Relaxed point defects in Hf2Nb5C5 (P-1)

Each is one defect in a periodic cell, named by the atoms that it adds and removes. Nearby atoms may have rearranged, and its site needn't be the most stable one. Unless it was free, the lattice is the bulk crystal's, which may come from another functional.

One C vacancy (C29Hf12Nb30), relaxed in r2SCAN:
71
Lattice="-7.3125 4.4662 5.311 -5.5836 6.5909 -5.3595 -10.8418 -6.4087 5.2446" pbc="T T T"
Nb -6.498 4.693 -3.136
C -8.283 3.348 -2.712
C -7.355 6.306 -1.929
Hf -9.156 5.093 -1.548
Nb -7.404 2.579 -0.925
Nb -12.867 2.665 -0.943
C -14.626 1.435 -0.493
C -3.67 1.33 -0.419
C -9.161 1.396 -0.447
C -10.129 6.853 -0.446
Nb -11.946 5.59 -0.056
Nb -12.89 11.03 -0.054
Nb -5.477 0.062 -0.038
Nb -6.442 5.523 -0.025
C -13.75 4.309 0.325
C -8.242 4.26 0.365
Nb -15.476 3.033 0.729
Nb -4.5 2.995 0.848
Nb -10.014 3.063 0.82
Nb -10.979 8.516 0.817
Hf -13.701 0.612 1.425
Hf -14.682 6.106 1.432
Hf -2.758 0.496 1.485
Hf -8.247 0.566 1.457
Hf -9.217 6.031 1.464
C -10.037 -0.652 1.831
C -15.509 -0.606 1.793
C -11.012 4.809 1.849
C -4.56 -0.707 1.872
Nb -11.854 -1.78 2.127
Nb -18.266 3.752 2.11
Nb -6.394 -1.823 2.183
Nb -7.357 3.633 2.196
Nb -12.87 3.701 2.167
C -20.01 2.44 2.536
C -8.163 -3.176 2.605
C -14.612 2.348 2.574
C -9.13 2.298 2.624
C -10.107 7.755 2.626
Nb -16.365 1.02 2.994
Nb -10.897 0.954 3.035
Nb -5.416 0.902 3.081
Nb -11.879 6.411 3.053
Nb -17.407 6.569 3.081
C -19.166 5.362 3.328
C -12.727 -0.18 3.358
C -7.252 -0.216 3.388
C -8.228 5.237 3.402
C -13.721 5.3 3.372
Hf -14.527 -1.398 3.731
Hf -20.952 4.145 3.707
Hf -9.058 -1.447 3.78
Hf -10.024 4.023 3.786
Hf -15.506 4.065 3.782
Nb -12.736 -3.87 4.372
Nb -8.269 1.523 4.435
Nb -19.182 1.646 4.358
Nb -13.73 1.598 4.388
C -15.487 0.382 4.836
C -10.039 0.314 4.882
Nb -11.838 -0.913 5.207
Nb -18.252 4.6 5.216
C -13.585 -2.202 5.636
C -20.053 3.316 5.613
C -14.591 3.267 5.646
C -9.111 3.193 5.696
Nb -16.354 2.042 6.108
Nb -10.879 1.976 6.157
Hf -14.561 -0.441 6.746
C -16.365 -1.664 7.124
Nb -17.235 -0.065 8.323
